Relaxed structures from a DFT study of interstitial C at the metastable form of the coincidence interface of tetragonal MoSi2(110) with O-terminated α-quartz SiO2(0001)

They can include metastable forms and reference structures, such as a clean host or a free molecule. Learned potentials proposed many of the starting structures, and made any amorphous part.

A periodic cell (CMo47O84Si129), relaxed in r2SCAN with the first 48 atoms held:
261
Lattice="13.5521 0 0 6.7438 11.755 0 -0.3492 -0.0214 22.9423" pbc="T T T"
Si 16.511 5.204 0.283
Si 14.201 8.97 0.311
Si 11.928 5.315 0.405
Si 16.348 10.415 0.366
Si 7.39 2.471 0.475
Si 7.372 5.053 0.524
Si 7.349 10.39 0.49
Si 11.913 10.464 0.505
Si 9.685 6.475 0.552
Si 2.932 2.704 0.697
Mo 14.153 3.912 0.733
Mo 16.514 7.814 0.707
Mo 9.684 11.626 0.666
Mo 9.665 3.846 0.772
Si 14.214 6.468 0.814
Mo 7.365 7.794 0.77
Mo 11.899 7.837 0.845
Mo 18.674 11.575 0.752
Mo 14.141 11.664 0.805
Si 5.2 1.276 0.875
Si 9.543 1.252 0.949
Mo 5.162 3.832 0.851
Si 5.188 6.374 0.884
Si 9.77 9.127 0.893
Si 18.676 9.068 0.992
Si 13.552 1.611 1.136
Si 11.629 4.915 20.429
Si 16.412 6.561 20.674
Si 6.897 3.696 20.789
Si 12.889 10.057 20.752
Si 10.749 0.169 20.889
Si 2.037 1.526 20.91
O 11.441 3.391 20.943
Si 7.869 8.209 20.998
O 2.691 5.187 21.535
O 13.506 8.804 21.571
O 2.252 0.127 21.681
O 7.321 2.45 21.734
O 11.479 5.898 21.707
O 16.265 7.817 21.652
O 6.627 4.956 21.784
O 17.121 10.687 21.896
O 12.354 11.065 21.929
O 11.217 1.247 22.045
O 7.086 9.258 22.014
O 1.825 2.641 22.101
O 8.364 7.029 22.054
Si 11.406 2.902 22.54
Mo 1.792 1.875 2.916
Si 8.566 3.196 2.938
Si 10.798 4.494 2.886
Si 15.301 4.521 2.927
Si 15.344 7.138 2.949
Si 13.053 8.447 2.945
Si 8.543 11.029 2.921
Si 13.06 11.012 2.935
Si 17.539 11.025 2.918
Si 8.524 0.543 3.04
Si 4.022 0.555 2.976
Mo 6.28 1.881 3.041
Mo 10.826 1.862 3.016
Si 4.039 3.22 2.995
Si 13.04 3.298 2.957
Si 6.294 4.473 2.957
Mo 4.026 5.823 3.039
Mo 8.547 5.818 2.964
Mo 13.064 5.833 2.989
Si 6.303 7.108 3.004
Si 10.813 7.124 2.97
Si 8.507 8.404 2.966
Si 17.524 8.412 3.05
Mo 6.287 9.721 3.044
Mo 15.316 9.72 3.038
Si 13.063 0.465 3.099
Mo 10.778 9.738 3.054
Si 0.659 1.247 5.248
Si 5.178 1.234 5.224
Si 9.705 1.248 5.234
Si 2.882 2.537 5.222
Si 11.93 2.547 5.245
Mo 5.155 3.848 5.249
Mo 9.683 3.846 5.234
Mo 14.193 3.835 5.22
Si 7.432 5.154 5.216
Si 11.931 5.157 5.233
Si 9.651 6.44 5.201
Si 5.138 6.45 5.234
Si 14.169 6.458 5.217
Mo 11.924 7.759 5.245
Si 9.672 9.075 5.245
Si 14.188 9.083 5.229
Si 16.416 10.368 5.244
Mo 9.639 11.701 5.243
Si 7.426 2.541 5.25
Si 2.889 5.159 5.254
Mo 7.407 7.756 5.257
Mo 16.433 7.764 5.279
Si 5.152 9.07 5.255
Si 7.404 10.358 5.266
Si 11.921 10.371 5.27
Mo 14.171 11.682 5.268
Mo 18.689 11.682 5.272
Si 10.8 7.095 7.444
Si 4.021 0.562 7.467
Si 8.554 0.598 7.482
Si 13.035 0.582 7.522
Mo 1.754 1.891 7.494
Mo 6.294 1.899 7.488
Mo 10.798 1.903 7.494
Si 4.036 3.205 7.483
Si 8.568 3.2 7.535
Si 6.28 4.493 7.501
Si 15.316 4.489 7.542
Mo 4.017 5.814 7.495
Mo 8.543 5.785 7.5
Mo 13.062 5.778 7.491
Si 6.284 7.1 7.517
Si 15.298 7.135 7.509
Si 8.527 8.396 7.508
Si 13.071 8.437 7.527
Si 17.568 8.413 7.531
Mo 6.269 9.697 7.491
Mo 10.773 9.709 7.5
Mo 15.285 9.726 7.548
Si 8.508 11.022 7.516
Si 17.566 11.042 7.529
Si 13.052 3.184 7.553
Si 10.804 4.469 7.56
Si 13.033 11.03 7.584
Mo 5.135 3.851 9.631
Mo 7.389 0.011 9.716
Si 5.112 1.269 9.664
Si 14.117 1.257 9.721
Si 2.923 2.454 9.679
Si 7.444 5.098 9.747
Si 9.681 6.414 9.702
Si 14.216 6.42 9.715
Mo 7.437 7.7 9.729
Mo 11.966 7.702 9.664
Si 16.387 10.429 9.709
Mo 9.564 11.66 9.695
Mo 18.682 11.717 9.691
Si 9.75 1.268 9.761
Si 7.352 2.558 9.787
Mo 9.712 3.848 9.815
Mo 14.296 3.82 9.825
Si 12.036 5.048 9.785
Si 2.964 5.216 9.773
Si 5.117 6.445 9.77
Mo 16.433 7.81 9.755
Si 9.684 8.996 9.763
Si 5.199 9.104 9.785
Si 7.335 10.312 9.76
Si 11.724 10.383 10.029
Mo 14.051 9.101 10.226
Mo 11.9 2.469 10.831
C 13.086 10.488 11.328
Si 15.524 3.881 11.935
Si 8.839 11.354 11.94
Si 6.59 0.377 12.05
O 9.965 3.678 11.96
Si 7.558 6.752 11.955
Si 12.305 7.642 12.028
Si 16.677 8.709 11.975
O 3.424 3.19 12.39
O 5.29 1.222 12.581
O 12.408 1.973 12.648
O 0.727 0.031 12.717
O 8.645 5.845 12.767
O 18.065 8.789 12.839
O 15.669 9.673 12.822
O 6.219 6.681 12.92
O 13.495 6.921 12.87
O 9.484 10.229 12.9
O 11.269 8.184 13.142
O 7.705 0.318 13.246
Si 9.341 4.429 13.247
O 15.211 4.867 13.185
Si 4.414 2.33 13.382
Si 13.284 0.987 13.589
Si 5.443 7.831 13.762
Si 14.273 5.969 13.919
Si 10.349 9.29 13.869
Si 15.151 10.766 13.914
O 8.16 3.591 14.048
O 5.476 3.304 14.112
O 10.531 4.802 14.297
O 3.411 1.546 14.385
O 6.59 8.754 14.433
O 12.282 0.071 14.478
O 14.295 1.802 14.578
O 9.278 8.467 14.745
O 11.337 10.262 14.687
O 16.416 11.285 14.743
O 13.161 5.201 14.785
O 15.294 6.895 14.77
O 4.446 7.124 14.81
O 14.037 10.033 14.822
Si 6.837 3.492 14.996
Si 2.15 1.785 15.388
Si 11.67 5.053 15.41
Si 7.837 8.622 15.461
Si 17.782 11.671 15.501
Si 12.645 10.179 15.636
Si 16.637 7.006 15.678
O 6.644 4.87 15.824
O 6.924 2.242 16.041
O 2.325 3.236 16.048
O 11.34 6.433 16.198
O 10.784 1.317 16.259
O 7.618 7.304 16.332
O 7.871 9.955 16.344
O 11.755 3.792 16.417
O 2.203 0.612 16.497
O 12.491 8.861 16.536
O 12.651 11.553 16.465
O 3.245 5.672 16.556
O 16.485 8.335 16.585
O 18.087 10.477 16.558
Si 7.181 5.893 16.951
Si 6.48 1.14 17.151
Si 11.207 2.52 17.244
Si 2.574 4.348 17.184
Si 11.88 7.544 17.243
Si 8.411 11.092 17.337
Si 17.269 9.428 17.494
O 8.511 5.245 17.596
O 14.684 4.751 17.788
O 7.812 0.711 17.976
O 5.996 6.211 18.006
O 5.282 1.703 18.092
O 9.895 3.006 18.061
O 13.116 6.928 18.072
O 10.617 8.026 18.144
O 12.372 1.967 18.228
O 7.138 11.544 18.21
O 3.598 3.764 18.275
O 16.148 10.271 18.321
O 9.604 10.499 18.263
O 4.801 8.633 18.406
Si 9.249 4.345 18.704
Si 14.054 5.843 18.806
Si 15.225 11.42 19.014
Si 13.135 0.846 19.11
Si 4.428 2.655 19.097
Si 5.449 7.296 19.085
Si 10.238 9.268 19.116
O 10.463 5.218 19.342
O 15.277 6.609 19.513
O 8.126 3.954 19.786
O 13.111 5.034 19.825
O 11.61 9.708 19.832
O 14.027 10.737 19.84
O 18.784 11.723 19.943
O 9.457 0.524 20
O 3.343 1.831 19.984
O 5.508 3.401 20.028
O 4.325 6.574 19.97
O 6.754 7.709 19.961
O 0.661 1.578 20.062
O 9.137 8.8 20.215

A periodic cell (CMo47O84Si129), relaxed in r2SCAN with the first 48 atoms held:
261
Lattice="13.5521 0 0 6.7438 11.755 0 -0.3492 -0.0214 22.9423" pbc="T T T"
Si 16.511 5.204 0.283
Si 14.201 8.97 0.311
Si 11.928 5.315 0.405
Si 16.348 10.415 0.366
Si 7.39 2.471 0.475
Si 7.372 5.053 0.524
Si 7.349 10.39 0.49
Si 11.913 10.464 0.505
Si 9.685 6.475 0.552
Si 2.932 2.704 0.697
Mo 14.153 3.912 0.733
Mo 16.514 7.814 0.707
Mo 9.684 11.626 0.666
Mo 9.665 3.846 0.772
Si 14.214 6.468 0.814
Mo 7.365 7.794 0.77
Mo 11.899 7.837 0.845
Mo 18.674 11.575 0.752
Mo 14.141 11.664 0.805
Si 5.2 1.276 0.875
Si 9.543 1.252 0.949
Mo 5.162 3.832 0.851
Si 5.188 6.374 0.884
Si 9.77 9.127 0.893
Si 18.676 9.068 0.992
Si 13.552 1.611 1.136
Si 11.629 4.915 20.429
Si 16.412 6.561 20.674
Si 6.897 3.696 20.789
Si 12.889 10.057 20.752
Si 10.749 0.169 20.889
Si 2.037 1.526 20.91
O 11.441 3.391 20.943
Si 7.869 8.209 20.998
O 2.691 5.187 21.535
O 13.506 8.804 21.571
O 2.252 0.127 21.681
O 7.321 2.45 21.734
O 11.479 5.898 21.707
O 16.265 7.817 21.652
O 6.627 4.956 21.784
O 17.121 10.687 21.896
O 12.354 11.065 21.929
O 11.217 1.247 22.045
O 7.086 9.258 22.014
O 1.825 2.641 22.101
O 8.364 7.029 22.054
Si 11.406 2.902 22.54
Mo 1.797 1.884 2.913
Si 8.576 3.206 2.947
Si 10.804 4.502 2.889
Si 15.308 4.528 2.923
Si 15.349 7.144 2.948
Si 13.058 8.451 2.943
Si 8.549 11.034 2.917
Si 13.068 11.019 2.93
Si 17.545 11.033 2.917
Si 4.027 0.562 2.97
Si 8.531 0.552 3.037
Mo 6.289 1.892 3.041
Mo 10.831 1.873 3.019
Si 4.048 3.228 2.995
Si 13.046 3.306 2.957
Si 6.304 4.481 2.958
Mo 4.035 5.83 3.043
Mo 8.556 5.826 2.978
Mo 13.07 5.84 2.995
Si 6.311 7.112 3.006
Si 10.819 7.128 2.975
Si 8.512 8.408 2.965
Si 17.53 8.417 3.046
Mo 6.295 9.724 3.043
Mo 10.786 9.743 3.048
Mo 15.324 9.727 3.038
Si 13.068 0.469 3.095
Si 0.67 1.261 5.237
Si 5.193 1.251 5.212
Si 9.718 1.264 5.236
Si 2.897 2.55 5.215
Si 11.938 2.561 5.245
Mo 14.204 3.849 5.224
Si 7.453 5.171 5.234
Si 5.153 6.462 5.237
Si 9.668 6.455 5.229
Si 14.175 6.468 5.217
Si 9.683 9.086 5.229
Si 14.201 9.095 5.22
Si 11.933 10.386 5.246
Si 16.427 10.38 5.237
Mo 9.649 11.717 5.227
Si 7.442 2.559 5.258
Mo 5.175 3.863 5.261
Mo 9.693 3.868 5.256
Si 2.902 5.171 5.25
Si 11.943 5.172 5.256
Mo 7.425 7.762 5.272
Mo 11.937 7.772 5.253
Mo 16.445 7.775 5.279
Si 5.163 9.082 5.25
Si 7.414 10.37 5.26
Mo 14.185 11.698 5.265
Mo 18.699 11.692 5.265
Si 4.04 0.594 7.443
Si 8.572 0.615 7.485
Si 13.051 0.598 7.502
Mo 1.781 1.907 7.478
Mo 6.32 1.909 7.501
Mo 10.811 1.912 7.493
Si 4.058 3.224 7.48
Si 13.075 3.193 7.543
Si 6.308 4.513 7.516
Si 15.337 4.508 7.534
Mo 4.039 5.829 7.494
Mo 13.081 5.791 7.524
Si 6.304 7.124 7.535
Si 10.837 7.133 7.5
Si 15.319 7.136 7.488
Si 8.545 8.43 7.507
Si 17.58 8.43 7.518
Si 13.098 8.459 7.504
Mo 6.277 9.713 7.486
Mo 15.296 9.742 7.549
Mo 10.789 9.76 7.464
Si 8.519 11.041 7.499
Si 13.051 11.054 7.52
Si 17.572 11.053 7.505
Si 8.607 3.223 7.566
Si 10.829 4.492 7.62
Mo 8.597 5.815 7.589
Mo 5.168 3.858 9.635
Si 0.631 1.25 9.688
Si 5.114 1.272 9.657
Si 2.953 2.484 9.677
Si 14.217 6.5 9.72
Mo 12.025 7.894 9.654
Mo 16.411 7.851 9.737
Si 9.713 9.135 9.728
Si 16.399 10.474 9.713
Mo 9.587 11.688 9.667
Mo 14.117 11.72 9.74
Mo 18.703 11.742 9.665
Si 9.76 1.299 9.75
Si 7.386 2.559 9.767
Mo 14.339 3.826 9.8
Si 12.094 4.857 9.837
Si 7.442 5.126 9.794
Si 2.985 5.232 9.775
Si 5.128 6.456 9.762
Si 9.653 6.654 9.829
Mo 7.44 7.754 9.754
Si 5.191 9.137 9.793
Si 7.341 10.336 9.755
Si 11.862 10.424 9.762
Mo 9.722 3.813 9.922
Mo 14.172 9.136 10.423
Mo 12.043 2.301 10.809
C 11.077 6.061 10.834
Si 6.659 0.545 11.944
Si 15.46 3.86 11.945
Si 8.88 11.317 11.917
O 9.594 3.646 11.996
Si 7.432 6.78 11.98
Si 11.95 7.207 12.014
Si 16.589 8.677 11.962
O 3.338 3.141 12.408
O 5.289 1.26 12.501
O 12.458 1.894 12.641
O 15.369 9.568 12.691
O 7.51 11.686 12.74
O 13.287 6.718 12.829
O 6.014 6.761 12.834
O 9.549 10.146 12.798
O 8.405 5.858 12.905
O 17.871 8.878 12.953
O 10.971 7.89 13.118
O 15.112 4.774 13.238
O 7.463 0.16 13.305
Si 9.143 4.439 13.306
Si 4.355 2.287 13.363
Si 13.307 0.889 13.59
Si 5.305 7.867 13.779
Si 10.319 9.182 13.819
Si 14.137 5.883 13.916
Si 15.064 10.671 13.892
O 5.375 3.27 14.128
O 8.049 3.568 14.181
O 10.424 4.787 14.262
O 3.402 1.431 14.354
O 6.498 8.74 14.445
O 12.284 0.011 14.49
O 11.49 10.082 14.48
O 16.434 11.233 14.494
O 14.295 1.736 14.563
O 15.161 6.87 14.715
O 13.069 5.126 14.845
O 4.329 7.11 14.811
O 9.21 8.639 14.847
O 14.127 9.949 14.981
Si 6.706 3.386 15.065
Si 2.139 1.594 15.374
Si 11.554 4.957 15.404
Si 17.722 11.562 15.423
Si 7.735 8.534 15.484
Si 16.506 6.903 15.642
Si 12.636 10.045 15.622
O 6.793 2.052 15.987
O 6.468 4.672 16.005
O 7.585 7.065 16.089
O 2.309 2.951 16.205
O 2.142 0.271 16.298
O 10.686 1.145 16.288
O 11.629 3.631 16.321
O 11.226 6.292 16.268
O 3.121 5.484 16.375
O 17.939 10.295 16.408
O 12.396 8.716 16.475
O 12.529 11.393 16.497
O 7.638 9.674 16.607
O 16.37 8.148 16.669
Si 7.138 5.79 16.949
Si 6.395 0.992 17.145
Si 11.126 2.395 17.222
Si 2.557 4.207 17.179
Si 11.843 7.416 17.252
Si 8.342 10.919 17.346
Si 17.183 9.313 17.461
O 8.495 5.188 17.584
O 14.703 4.634 17.846
O 7.77 0.609 17.925
O 6.014 6.247 18.011
O 13.142 6.824 18.001
O 5.247 1.599 18.117
O 9.849 2.93 18.065
O 12.33 1.905 18.197
O 10.644 7.927 18.22
O 9.598 10.395 18.227
O 7.169 11.559 18.231
O 3.67 3.764 18.251
O 16.114 10.207 18.296
O 4.769 8.616 18.384
Si 9.25 4.3 18.697
Si 14.078 5.784 18.804
Si 15.224 11.375 18.992
Si 13.135 0.842 19.118
Si 4.441 2.624 19.091
Si 5.444 7.309 19.09
Si 10.255 9.213 19.127
O 10.482 5.171 19.307
O 15.29 6.585 19.494
O 8.142 3.958 19.807
O 11.619 9.709 19.819
O 13.121 5.035 19.852
O 14.038 10.728 19.857
O 9.476 0.49 19.951
O 3.334 1.841 19.98
O 5.533 3.374 20.002
O 4.333 6.576 19.981
O 6.748 7.741 19.956
O 18.8 11.715 19.965
O 0.654 1.596 20.061
O 9.155 8.785 20.239

A periodic cell (CMo47O84Si129), relaxed in r2SCAN with the first 48 atoms held:
261
Lattice="13.5521 0 0 6.7438 11.755 0 -0.3492 -0.0214 22.9423" pbc="T T T"
Si 16.511 5.204 0.283
Si 14.201 8.97 0.311
Si 11.928 5.315 0.405
Si 16.348 10.415 0.366
Si 7.39 2.471 0.475
Si 7.372 5.053 0.524
Si 7.349 10.39 0.49
Si 11.913 10.464 0.505
Si 9.685 6.475 0.552
Si 2.932 2.704 0.697
Mo 14.153 3.912 0.733
Mo 16.514 7.814 0.707
Mo 9.684 11.626 0.666
Mo 9.665 3.846 0.772
Si 14.214 6.468 0.814
Mo 7.365 7.794 0.77
Mo 11.899 7.837 0.845
Mo 18.674 11.575 0.752
Mo 14.141 11.664 0.805
Si 5.2 1.276 0.875
Si 9.543 1.252 0.949
Mo 5.162 3.832 0.851
Si 5.188 6.374 0.884
Si 9.77 9.127 0.893
Si 18.676 9.068 0.992
Si 13.552 1.611 1.136
Si 11.629 4.915 20.429
Si 16.412 6.561 20.674
Si 6.897 3.696 20.789
Si 12.889 10.057 20.752
Si 10.749 0.169 20.889
Si 2.037 1.526 20.91
O 11.441 3.391 20.943
Si 7.869 8.209 20.998
O 2.691 5.187 21.535
O 13.506 8.804 21.571
O 2.252 0.127 21.681
O 7.321 2.45 21.734
O 11.479 5.898 21.707
O 16.265 7.817 21.652
O 6.627 4.956 21.784
O 17.121 10.687 21.896
O 12.354 11.065 21.929
O 11.217 1.247 22.045
O 7.086 9.258 22.014
O 1.825 2.641 22.101
O 8.364 7.029 22.054
Si 11.406 2.902 22.54
Mo 1.795 1.874 2.918
Si 8.567 3.198 2.941
Si 10.796 4.493 2.885
Si 15.303 4.518 2.922
Si 15.349 7.138 2.938
Si 13.053 8.448 2.937
Si 8.544 11.029 2.921
Si 13.063 11.015 2.932
Si 17.541 11.027 2.914
Si 8.525 0.547 3.039
Si 4.022 0.555 2.975
Mo 6.281 1.884 3.048
Mo 10.825 1.863 3.022
Si 4.043 3.221 2.996
Si 13.041 3.296 2.955
Si 6.296 4.474 2.959
Mo 4.029 5.823 3.045
Mo 8.548 5.819 2.973
Mo 13.065 5.831 2.985
Si 6.306 7.108 3.007
Si 10.811 7.123 2.965
Si 8.507 8.403 2.964
Si 17.528 8.412 3.043
Mo 6.288 9.72 3.049
Mo 15.32 9.722 3.038
Si 13.062 0.464 3.098
Mo 10.781 9.739 3.052
Si 0.663 1.247 5.243
Si 5.184 1.242 5.226
Si 9.705 1.254 5.24
Si 2.885 2.535 5.224
Si 11.931 2.548 5.247
Mo 14.197 3.83 5.22
Mo 9.682 3.852 5.243
Si 2.893 5.153 5.249
Si 7.438 5.16 5.228
Si 11.93 5.152 5.227
Si 9.655 6.445 5.21
Si 14.163 6.45 5.178
Si 5.141 6.452 5.24
Mo 11.925 7.761 5.239
Si 9.674 9.075 5.232
Si 14.193 9.089 5.207
Si 16.416 10.368 5.227
Si 7.428 2.547 5.262
Mo 5.158 3.854 5.268
Mo 7.411 7.76 5.272
Mo 16.438 7.767 5.275
Si 5.157 9.072 5.255
Si 7.407 10.359 5.271
Si 11.923 10.379 5.258
Mo 9.645 11.699 5.251
Mo 14.177 11.685 5.277
Mo 18.689 11.677 5.277
Si 15.313 7.055 7.405
Si 13.06 8.412 7.44
Si 4.03 0.581 7.471
Si 8.558 0.595 7.509
Si 13.041 0.585 7.513
Mo 1.761 1.888 7.496
Mo 6.299 1.906 7.516
Mo 10.798 1.905 7.49
Si 4.041 3.212 7.498
Si 6.285 4.507 7.522
Si 15.313 4.466 7.549
Mo 4.006 5.827 7.513
Mo 8.556 5.805 7.527
Mo 13.07 5.769 7.474
Si 6.291 7.111 7.527
Si 10.822 7.096 7.477
Si 8.545 8.405 7.526
Si 17.552 8.429 7.53
Mo 6.267 9.699 7.503
Mo 10.813 9.723 7.504
Si 8.521 11.02 7.521
Si 13.05 11.06 7.55
Si 17.571 11.054 7.521
Si 8.582 3.214 7.553
Si 13.049 3.18 7.554
Si 10.81 4.474 7.566
Mo 15.256 9.707 7.583
C 14.197 8.49 9.208
Mo 5.123 3.884 9.648
Mo 12.09 7.782 9.626
Si 0.588 1.24 9.721
Si 5.095 1.305 9.7
Si 2.907 2.458 9.694
Si 14.199 6.397 9.698
Si 9.756 6.462 9.732
Mo 7.443 7.726 9.743
Mo 16.285 7.907 9.722
Mo 9.587 11.656 9.696
Mo 18.692 11.734 9.68
Mo 7.356 0.046 9.804
Si 9.794 1.32 9.782
Si 7.346 2.633 9.793
Mo 14.271 3.792 9.812
Mo 9.727 3.88 9.836
Si 7.463 5.133 9.78
Si 12.024 5.112 9.799
Si 2.943 5.246 9.819
Si 5.105 6.479 9.753
Si 9.754 9.016 9.778
Si 5.186 9.138 9.796
Si 7.351 10.327 9.771
Si 11.825 10.42 9.801
Si 16.432 10.537 9.752
Mo 11.975 2.492 10.823
Mo 14.109 9.499 10.893
Si 15.553 3.936 11.905
Si 16.64 8.684 11.942
Si 8.856 11.38 11.943
Si 6.682 0.542 12.025
O 9.902 3.711 11.975
Si 7.531 6.77 11.97
Si 12.469 8.032 12.093
O 3.404 3.189 12.421
O 5.316 1.25 12.589
O 0.727 0.075 12.682
O 12.427 2.017 12.654
O 15.496 9.654 12.731
O 8.572 5.861 12.829
O 6.144 6.714 12.874
O 13.477 7.005 12.907
O 17.94 8.791 12.913
O 9.469 10.295 12.959
O 15.192 4.926 13.138
O 11.163 8.179 13.07
Si 9.298 4.447 13.268
O 7.592 0.266 13.353
Si 4.401 2.337 13.399
Si 13.293 1.01 13.581
Si 5.394 7.83 13.775
Si 14.245 6.008 13.9
Si 10.328 9.292 13.869
Si 15.111 10.725 13.949
O 5.45 3.313 14.139
O 8.131 3.575 14.061
O 10.491 4.802 14.318
O 3.418 1.517 14.391
O 6.554 8.752 14.423
O 12.288 0.081 14.458
O 14.302 1.796 14.592
O 16.459 11.208 14.644
O 11.378 10.223 14.668
O 13.145 5.202 14.755
O 15.283 6.889 14.789
O 4.441 7.097 14.841
O 9.253 8.49 14.759
O 14.074 9.972 14.916
Si 6.816 3.49 15.017
Si 2.157 1.77 15.395
Si 11.663 5.04 15.396
Si 7.804 8.631 15.456
Si 17.784 11.653 15.467
Si 16.621 6.993 15.698
Si 12.642 10.15 15.669
O 6.633 4.87 15.84
O 2.344 3.224 16.046
O 6.903 2.236 16.054
O 10.741 1.292 16.227
O 11.337 6.405 16.215
O 7.591 7.312 16.327
O 7.821 9.967 16.336
O 11.761 3.757 16.38
O 2.206 0.6 16.507
O 18.077 10.467 16.534
O 12.644 11.54 16.469
O 3.232 5.666 16.584
O 16.478 8.33 16.595
O 12.457 8.849 16.579
Si 7.175 5.898 16.958
Si 6.472 1.126 17.159
Si 11.192 2.497 17.213
Si 2.573 4.329 17.192
Si 11.87 7.51 17.265
Si 8.404 11.077 17.337
Si 17.27 9.425 17.492
O 8.51 5.256 17.598
O 14.681 4.714 17.804
O 7.814 0.699 17.969
O 9.889 3.005 18.034
O 5.992 6.209 18.015
O 5.282 1.679 18.111
O 13.125 6.903 18.07
O 12.355 1.93 18.197
O 10.615 7.98 18.183
O 9.605 10.456 18.233
O 7.15 11.531 18.232
O 3.605 3.748 18.276
O 16.157 10.274 18.321
O 4.809 8.637 18.401
Si 9.249 4.34 18.695
Si 14.061 5.822 18.811
Si 15.228 11.417 19.015
Si 13.134 0.842 19.109
Si 4.431 2.644 19.105
Si 5.449 7.3 19.087
Si 10.241 9.25 19.12
O 10.467 5.206 19.335
O 15.284 6.597 19.506
O 8.126 3.946 19.778
O 13.116 5.027 19.837
O 11.612 9.71 19.825
O 14.03 10.735 19.84
O 18.786 11.723 19.947
O 9.459 0.526 19.998
O 3.346 1.824 19.99
O 5.508 3.4 20.03
O 4.327 6.581 19.975
O 6.757 7.713 19.957
O 0.659 1.587 20.055
O 9.139 8.808 20.227
